Relaxed structures: Pnma Mg2SiO4(010) on P41212 SiO2(001)

1 cell of Mg2SiO4(010) on 2 of SiO2(001), with [001] along [100]; the film is strained by +4.5% and −2.1% in the plane and −0.4% along its normal. The learned potential PET-MAD placed the film on the substrate, for up to three pairs of terminations. DFT then relaxed up to 6 Å on each side of the interface, with the rest of the substrate held and the rest of the film rigid, and the same atoms of each slab alone.

The interface (28 Mg, 100 O and 36 Si atoms), relaxed in r2SCAN+rVV10:
164
Lattice="4.9536 0 0 0 9.9073 0 0 0 53.76" pbc="T T F"
O 4.165 1.311 7.385
O 4.165 6.264 7.385
Si 0.475 0.944 8.129
Si 0.475 5.897 8.129
O 1.103 4.433 8.296
O 1.103 9.386 8.296
O 1.343 1.916 9.065
O 1.343 6.87 9.065
Si 1.529 3.457 9.515
Si 1.529 8.41 9.515
O 3.064 3.669 9.952
O 3.064 8.622 9.952
O 0.587 3.775 10.794
O 0.587 8.728 10.794
Si 4 3.99 11.227
Si 4 8.944 11.227
O 3.791 0.576 11.666
O 3.791 5.53 11.666
O 3.651 3.046 12.485
O 3.651 7.999 12.485
Si 3.441 1.513 12.935
Si 3.441 6.466 12.935
O 1.908 1.303 13.385
O 1.908 6.256 13.385
O 4.385 1.174 14.199
O 4.385 6.128 14.199
Si 0.964 0.964 14.649
Si 0.964 5.918 14.649
O 1.174 4.385 15.099
O 1.174 9.338 15.099
O 1.302 1.908 15.913
O 1.302 6.862 15.913
Si 1.513 3.441 16.363
Si 1.513 8.395 16.363
O 3.046 3.651 16.813
O 3.046 8.605 16.813
O 0.569 3.779 17.627
O 0.569 8.733 17.627
Si 3.989 3.989 18.077
Si 3.989 8.943 18.077
O 3.779 0.569 18.526
O 3.779 5.523 18.526
O 3.651 3.046 19.34
O 3.651 7.999 19.34
Si 3.441 1.513 19.79
Si 3.441 6.466 19.79
O 1.916 1.177 20.199
O 1.93 6.139 20.252
O 4.41 6.186 21.049
O 4.399 1.318 21.074
Si 0.964 0.956 21.482
Si 0.965 5.866 21.518
O 0.89 9.304 21.905
O 0.99 4.34 22.026
O 1.556 1.863 22.689
O 1.413 6.862 22.726
Si 0.792 8.288 23.15
Si 1.168 3.336 23.285
O 4.199 7.96 23.572
O 4.73 2.994 24.038
O 2.329 3.993 24.209
O 1.804 9.017 24.276
Si 3.25 8.324 24.856
Si 3.573 3.429 25.123
O 4.246 9.256 25.693
O 2.764 2.092 25.762
Mg 0.983 0.311 25.857
O 2.54 7.263 25.858
O 4.351 4.13 26.304
Si 1.625 6.577 27.143
O 0.051 6.823 27.14
Si 3.292 1.491 27.229
O 4.932 1.487 27.219
O 2.05 5.036 27.169
O 2.413 0.088 27.284
Mg 0.971 3.442 27.371
Mg 3.785 8.341 27.54
Mg 3.822 5.355 28.113
O 2.551 2.332 28.412
O 2.398 7.25 28.427
Mg 1.191 0.752 28.806
O 0.065 3.972 29.008
O 4.831 9.062 28.994
O 4.779 1.32 30.246
O 2.458 4.724 30.214
Si 0.835 4.765 30.243
O 0.132 6.239 30.19
Mg 1.311 7.828 30.169
O 2.424 9.75 30.215
Mg 3.613 3.007 30.267
Si 4.056 9.737 30.28
O 0.1 4.07 31.542
O 4.78 9.025 31.542
Mg 1.203 0.737 31.724
Mg 3.678 5.69 31.724
O 2.577 2.359 31.907
O 2.303 7.312 31.906
O 2.564 0.192 33.203
O 0.003 1.637 33.203
Si 3.321 1.668 33.203
Mg 1.161 3.477 33.203
O 2.317 5.145 33.203
Si 1.56 6.621 33.203
O 4.878 6.589 33.203
Mg 3.72 8.429 33.203
O 2.579 2.358 34.501
O 2.3 7.311 34.501
Mg 1.202 0.738 34.682
Mg 3.678 5.692 34.682
O 0.102 4.071 34.863
O 4.777 9.024 34.864
O 4.793 1.284 36.161
Mg 3.635 2.952 36.161
Si 0.843 4.761 36.161
O 2.479 4.792 36.162
O 0.086 6.237 36.161
Mg 1.243 7.907 36.161
O 2.401 9.747 36.162
Si 4.037 9.715 36.162
O 0.1 4.07 37.458
O 4.78 9.025 37.458
Mg 1.203 0.737 37.641
Mg 3.678 5.69 37.64
O 2.577 2.359 37.823
O 2.303 7.312 37.823
O 2.564 0.192 39.119
O 0.003 1.637 39.119
Si 3.321 1.668 39.119
Mg 1.161 3.477 39.119
O 2.317 5.145 39.119
Si 1.56 6.621 39.119
O 4.878 6.589 39.119
Mg 3.72 8.429 39.119
O 2.579 2.358 40.416
O 2.3 7.311 40.417
Mg 1.202 0.738 40.598
Mg 3.678 5.692 40.599
O 0.102 4.071 40.779
O 4.777 9.024 40.78
O 2.429 9.785 42.044
O 4.808 1.317 42.073
Mg 3.639 2.985 42.074
Si 0.802 4.766 42.116
O 2.441 4.761 42.131
O 0.036 6.218 42.089
Mg 1.206 7.852 42.085
Si 4.057 9.744 42.055
O 4.838 9.033 43.31
O 0.099 4.01 43.405
Mg 1.26 0.789 43.488
O 2.184 7.217 43.727
O 2.691 2.45 43.834
Mg 3.52 5.571 43.796
Mg 3.567 8.272 44.666
O 2.772 0.124 44.772
Mg 1.321 3.451 45.02
O 4.676 6.697 44.977
Si 3.408 1.61 45.075
Si 1.327 6.785 45.132
O 0.099 1.527 45.158
O 1.982 5.284 45.309
O 1.69 8.06 46.119
Mg 1.506 0.169 46.252
O 2.534 2.017 46.374

The strained slab of Pnma Mg2SiO4(010) alone (28 Mg, 56 O and 14 Si atoms), relaxed in r2SCAN+rVV10:
98
Lattice="4.9536 0 0 0 9.9073 0 0 0 33.6" pbc="T T F"
O 2.515 1.994 6.577
Mg 1.478 0.144 6.711
O 1.675 8.04 6.837
O 1.965 5.265 7.648
O 0.073 1.505 7.798
Si 1.31 6.767 7.829
Si 3.382 1.594 7.884
Mg 1.297 3.437 7.946
O 4.656 6.679 7.981
O 2.746 0.109 8.19
Mg 3.547 8.252 8.296
O 2.668 2.436 9.125
Mg 3.502 5.556 9.169
O 2.164 7.199 9.232
Mg 1.236 0.773 9.473
O 0.076 3.994 9.554
O 4.818 9.022 9.646
O 2.416 4.748 10.825
Si 0.777 4.751 10.846
O 4.789 1.307 10.884
Mg 3.617 2.969 10.9
O 0.011 6.205 10.865
Mg 1.186 7.839 10.885
Si 4.041 9.731 10.907
O 2.41 9.77 10.911
O 0.079 4.057 12.183
O 4.758 9.012 12.183
Mg 1.181 0.724 12.365
Mg 3.656 5.677 12.365
O 2.556 2.346 12.548
O 2.282 7.299 12.547
O 2.543 0.179 13.844
O 4.935 1.624 13.844
Si 3.299 1.655 13.844
Mg 1.139 3.464 13.844
O 2.295 5.132 13.844
Si 1.538 6.608 13.844
O 4.856 6.576 13.844
Mg 3.698 8.416 13.844
O 2.557 2.346 15.141
O 2.279 7.298 15.142
Mg 1.181 0.725 15.323
Mg 3.656 5.679 15.323
O 0.08 4.058 15.504
O 4.756 9.011 15.505
O 4.772 1.271 16.802
Mg 3.614 2.939 16.802
Si 0.821 4.748 16.802
O 2.457 4.779 16.802
O 0.064 6.224 16.802
Mg 1.222 7.894 16.802
O 2.379 9.734 16.802
Si 4.015 9.702 16.802
O 0.079 4.057 18.099
O 4.758 9.012 18.099
Mg 1.181 0.724 18.281
Mg 3.656 5.677 18.281
O 2.556 2.346 18.464
O 2.282 7.299 18.463
O 2.543 0.179 19.76
O 4.935 1.624 19.76
Si 3.299 1.655 19.76
Mg 1.139 3.464 19.76
O 2.295 5.132 19.76
Si 1.538 6.608 19.76
O 4.856 6.576 19.76
Mg 3.698 8.416 19.76
O 2.557 2.346 21.057
O 2.279 7.298 21.058
Mg 1.181 0.725 21.239
Mg 3.656 5.679 21.239
O 0.08 4.058 21.42
O 4.756 9.011 21.421
O 4.786 1.304 22.714
Mg 3.617 2.972 22.715
O 0.014 6.205 22.73
Mg 1.184 7.839 22.726
Si 4.036 9.731 22.696
O 2.407 9.772 22.685
O 2.419 4.748 22.772
Si 0.78 4.753 22.756
O 0.077 3.997 24.046
O 4.816 9.021 23.95
Mg 1.238 0.776 24.129
Mg 3.499 5.558 24.437
O 2.163 7.204 24.368
O 2.669 2.437 24.474
Mg 3.546 8.259 25.307
O 2.75 0.111 25.413
O 4.654 6.684 25.617
Si 3.387 1.597 25.716
Mg 1.299 3.439 25.661
O 0.077 1.514 25.799
Si 1.305 6.772 25.773
O 1.961 5.271 25.949
O 1.669 8.047 26.76
Mg 1.484 0.156 26.893
O 2.513 2.004 27.015

The interface (28 Mg, 100 O and 36 Si atoms), relaxed in r2SCAN+rVV10:
164
Lattice="4.9536 0 0 0 9.9073 0 0 0 53.76" pbc="T T F"
O 3.043 1.301 7.18
O 3.043 6.255 7.18
Si 1.907 0.943 8.106
Si 1.907 5.896 8.106
O 1.261 4.457 8.405
O 1.261 9.41 8.405
O 1.221 1.936 9.177
O 1.221 6.889 9.177
Si 1.504 3.454 9.652
Si 1.504 8.407 9.652
O 3.039 3.633 10.125
O 3.039 8.587 10.125
O 0.56 3.786 10.913
O 0.56 8.74 10.913
Si 3.986 3.989 11.38
Si 3.986 8.943 11.38
O 3.769 0.571 11.823
O 3.769 5.525 11.823
O 3.651 3.046 12.645
O 3.651 7.999 12.645
Si 3.441 1.513 13.095
Si 3.441 6.466 13.095
O 1.908 1.303 13.544
O 1.908 6.256 13.544
O 4.385 1.174 14.358
O 4.385 6.128 14.358
Si 0.964 0.964 14.808
Si 0.964 5.918 14.808
O 1.174 4.385 15.258
O 1.174 9.338 15.258
O 1.302 1.908 16.072
O 1.302 6.862 16.072
Si 1.513 3.441 16.522
Si 1.513 8.395 16.522
O 3.046 3.651 16.972
O 3.046 8.605 16.972
O 0.569 3.779 17.786
O 0.569 8.733 17.786
Si 3.989 3.989 18.236
Si 3.989 8.943 18.236
O 3.779 0.569 18.686
O 3.779 5.523 18.686
O 3.651 3.046 19.5
O 3.651 7.999 19.5
Si 3.441 1.513 19.95
Si 3.441 6.466 19.95
O 1.929 6.045 20.34
O 1.933 1.167 20.418
O 4.408 1.304 21.224
O 4.425 6.303 21.225
Si 0.98 5.907 21.641
Si 0.96 0.999 21.698
O 0.83 4.419 22.236
O 0.887 9.381 22.248
O 1.696 6.893 22.721
O 1.483 1.975 22.876
Si 1.487 8.371 23.336
Si 1.051 3.412 23.489
O 2.896 9.069 23.799
O 4.651 3.095 24.327
O 2.236 4.139 24.336
O 0.326 7.957 24.48
Si 3.861 8.668 25.064
Si 3.483 3.667 25.317
O 4.324 4.984 25.946
O 2.857 7.727 25.888
Mg 1.175 6.735 26.05
O 4.577 9.723 26.063
O 2.763 2.936 26.519
O 2.114 0.248 27.348
Si 0.54 0.489 27.35
O 0.117 2.031 27.372
O 2.176 5.581 27.425
Si 3.815 5.578 27.425
O 4.696 6.978 27.48
Mg 1.183 3.628 27.583
Mg 3.325 8.634 27.746
Mg 3.287 1.729 28.284
O 4.56 4.732 28.603
O 4.721 9.718 28.63
Mg 0.964 6.318 29.007
O 2.093 3.091 29.214
O 2.279 7.91 29.199
O 2.022 0.823 30.405
Si 1.323 2.297 30.449
O 4.654 2.344 30.421
O 2.33 5.744 30.45
O 4.685 7.22 30.419
Mg 0.845 9.145 30.373
Mg 3.495 4.055 30.473
Si 3.053 7.235 30.484
O 2.057 2.994 31.747
O 2.331 7.947 31.747
Mg 3.433 1.374 31.929
Mg 0.955 6.328 31.929
O 4.534 4.706 32.112
O 4.808 9.66 32.111
Si 0.597 0.443 33.408
O 2.233 0.475 33.408
O 4.794 1.919 33.408
Mg 0.997 3.587 33.408
O 2.154 5.428 33.408
Si 3.79 5.397 33.408
O 4.547 6.873 33.408
Mg 3.391 8.543 33.408
O 4.532 4.706 34.705
O 4.81 9.66 34.706
Mg 3.433 1.373 34.887
Mg 0.955 6.326 34.887
O 2.055 2.994 35.068
O 2.333 7.948 35.069
O 2.071 0.828 36.366
Si 1.314 2.303 36.366
O 4.632 2.273 36.367
Mg 3.475 4.112 36.367
O 2.317 5.781 36.366
O 4.71 7.225 36.367
Si 3.074 7.257 36.367
Mg 0.914 9.065 36.367
O 2.057 2.994 37.663
O 2.331 7.947 37.663
Mg 3.433 1.374 37.845
Mg 0.955 6.328 37.845
O 4.534 4.706 38.028
O 4.808 9.66 38.028
Si 0.597 0.443 39.324
O 2.233 0.475 39.324
O 4.794 1.919 39.324
Mg 0.997 3.587 39.324
O 2.154 5.428 39.324
Si 3.79 5.397 39.324
O 4.547 6.873 39.324
Mg 3.391 8.543 39.324
O 4.532 4.706 40.621
O 4.81 9.66 40.622
Mg 3.433 1.373 40.803
Mg 0.955 6.326 40.803
O 2.055 2.994 40.984
O 2.333 7.948 40.985
O 4.682 7.187 42.249
O 2.121 0.846 42.294
Si 1.355 2.298 42.321
O 4.67 2.303 42.336
Mg 3.472 4.08 42.279
O 2.303 5.747 42.278
Si 3.054 7.228 42.26
Mg 0.951 9.12 42.29
O 2.273 7.938 43.515
O 2.059 3.054 43.61
Mg 0.897 6.275 43.693
O 4.926 9.755 43.932
Mg 3.591 1.493 44.001
O 4.42 4.615 44.038
Mg 3.543 8.7 44.871
O 4.339 6.94 44.977
O 2.435 0.368 45.181
Mg 0.837 3.613 45.225
Si 0.83 0.28 45.337
Si 3.703 5.455 45.28
O 2.058 5.537 45.364
O 0.175 1.781 45.513
O 0.467 8.912 46.324
Mg 0.651 6.896 46.457
O 4.576 5.047 46.579
